Relaxed structures from a DFT study of the aqueous cleavage of the Si-O bond of SiF3-OSiH3 (a cluster model of SiO2) by water (helped by NH3); 3 further explicit waters

They can include metastable forms and fragments. Learned potentials proposed many of the starting structures.

The reactants' complex (3 F, 14 H, 1 N, 5 O and 2 Si atoms, singlet), relaxed in B3LYP-D4 in a continuum of water:
25
pbc="F F F"
F -0.299 -0.236 1.599
Si 1.076 -1.021 1.595
F 2.2 -0.098 2.23
F 0.857 -2.176 2.673
O 1.471 -1.707 0.229
Si 2.16 -1.684 -1.286
O 1.289 1.2 -0.228
N -1.907 -1.91 -0.725
O 0.045 3.146 1.233
O -2.378 2.351 0.225
O -1.168 0.641 -1.498
H 2.596 -3.069 -1.563
H 1.148 -1.255 -2.27
H 3.322 -0.769 -1.282
H 2.093 1.553 -0.637
H 0.926 1.943 0.317
H -1.169 -2.612 -0.808
H -2.189 -1.899 0.258
H -2.707 -2.268 -1.253
H -0.875 2.896 0.959
H 0.084 2.965 2.184
H -2.903 1.835 0.854
H -2.009 1.684 -0.417
H -1.406 -0.295 -1.226
H -0.257 0.786 -1.164

An intermediate (3 F, 14 H, 1 N, 5 O and 2 Si atoms, singlet), relaxed in B3LYP-D4 in a continuum of water:
25
pbc="F F F"
F -1.981 -0.691 -0.739
Si -1.868 0.226 0.694
F -1.831 1.165 2.122
F -3.509 0.226 0.783
O -1.111 1.453 -0.163
Si -0.647 2.985 0.269
O 2.012 -1.291 -0.645
N 0.322 0.221 -2.305
O -0.006 -3.074 -0.026
O -0.964 -0.946 1.453
O 1.652 -0.113 1.778
H -0.041 3.579 -0.947
H 0.363 2.968 1.351
H -1.814 3.801 0.68
H 2.031 -0.848 0.244
H 2.933 -1.489 -0.873
H -0.293 0.722 -1.632
H -0.249 -0.392 -2.896
H 0.821 0.893 -2.896
H 0.318 -3.787 0.545
H 0.8 -2.577 -0.298
H 1.009 -0.353 -1.759
H 2.081 -0.542 2.534
H -0.737 -1.737 0.905
H 0.708 -0.399 1.819

The products' complex (3 F, 14 H, 1 N, 5 O and 2 Si atoms, singlet), relaxed in B3LYP-D4 in a continuum of water:
25
pbc="F F F"
F 0.078 0.235 -3.418
Si -0.371 -0.88 -2.197
F -0.775 -1.966 -3.361
F -0.824 -1.986 -1.002
O 1.001 1.574 1.245
Si 1.48 2.547 -0.005
O 1.627 -0.988 1.107
N -1.645 0.411 1.168
O 1.194 -0.911 -1.6
O -0.7 -2.072 2.282
O -1.557 0.165 -1.634
H 0.485 2.529 -1.106
H 1.586 3.929 0.521
H 2.793 2.106 -0.539
H 1.292 0.61 1.232
H 0.86 -1.44 1.52
H -2.485 0.833 1.573
H -0.818 1.013 1.339
H -1.75 0.304 0.134
H 1.813 -0.328 -2.063
H 1.488 -1.076 0.134
H -1.027 -2.911 1.92
H -0.695 -2.197 3.244
H -1.463 -0.516 1.601
H -1.587 1.016 -2.095

An intermediate (3 F, 14 H, 1 N, 5 O and 2 Si atoms, singlet), relaxed in B3LYP-D4 in a continuum of water:
25
pbc="F F F"
F 1.795 0.352 -1.753
Si 0.298 -0.349 -2.048
F 0.494 -0.09 -3.65
F -1.288 -0.87 -2.344
O 0.764 -1.797 -1.415
Si 0.028 -3.228 -1.052
O -1.707 2.459 1.921
N 2.112 -0.147 1.757
O 0.82 1.966 0.848
O -0.383 0.86 -1.033
O -2.741 1.043 -0.144
H -1.091 -3.019 -0.102
H 1.053 -4.092 -0.421
H -0.482 -3.89 -2.278
H -0.765 2.334 1.658
H -3.111 0.195 0.147
H 2.241 -0.199 2.77
H 3.038 -0.249 1.334
H 1.574 -0.973 1.482
H -1.776 2.073 2.808
H 0.184 1.375 -0.306
H -1.381 0.861 -0.746
H 1.372 1.178 1.245
H 1.445 2.675 0.631
H -2.495 1.53 0.688

An intermediate (3 F, 14 H, 1 N, 5 O and 2 Si atoms, singlet), relaxed in B3LYP-D4 in a continuum of water:
25
pbc="F F F"
F -1.052 1.219 -2.879
Si -0.437 0.086 -1.764
F 0.793 -0.413 -2.807
F -1.506 -1.08 -2.412
O -0.016 -1.007 -0.478
Si -0.627 -2.494 -0.135
O -1.631 0.83 1.947
N 2.336 -0.435 0.832
O 0.838 1.879 1.552
O 0.53 1.326 -1.01
O -1.985 0.629 -0.655
H -2.083 -2.458 0.146
H 0.073 -2.954 1.093
H -0.365 -3.485 -1.209
H -0.722 1.222 1.972
H -1.843 0.688 0.342
H 2.587 -1.186 1.483
H 3.122 -0.26 0.198
H 1.477 -0.695 0.278
H -1.552 -0.036 2.376
H 0.698 1.785 0.564
H 0.6 2.112 -1.568
H 2.109 0.431 1.352
H 1.019 2.816 1.718
H -2.36 1.479 -0.936

An intermediate (3 F, 14 H, 1 N, 5 O and 2 Si atoms, singlet), relaxed in B3LYP-D4 in a continuum of water:
25
pbc="F F F"
F -1.232 2.531 2.084
Si -0.252 1.533 1.139
F 0.529 2.881 0.447
F 0.966 1.483 2.342
O 1.101 0.433 0.133
Si 2.571 -0.073 0.771
O -1.908 -0.562 -1.872
N -0.91 -2.188 0.219
O 0.739 -0.239 -2.348
O -1.311 1.425 -0.225
O -0.932 0.048 1.744
H 3.2 -0.878 -0.304
H 3.442 1.075 1.094
H 2.345 -0.926 1.955
H -1.811 0.209 -1.242
H 0.927 0.225 -0.847
H 0.032 -2.539 0.02
H -1.357 -1.867 -0.662
H -0.867 -1.346 0.87
H -2.707 -0.405 -2.395
H 0.941 0.475 -2.973
H -1.198 2.182 -0.816
H -1.466 -2.938 0.641
H -0.238 -0.375 -2.405
H -0.604 -0.165 2.628
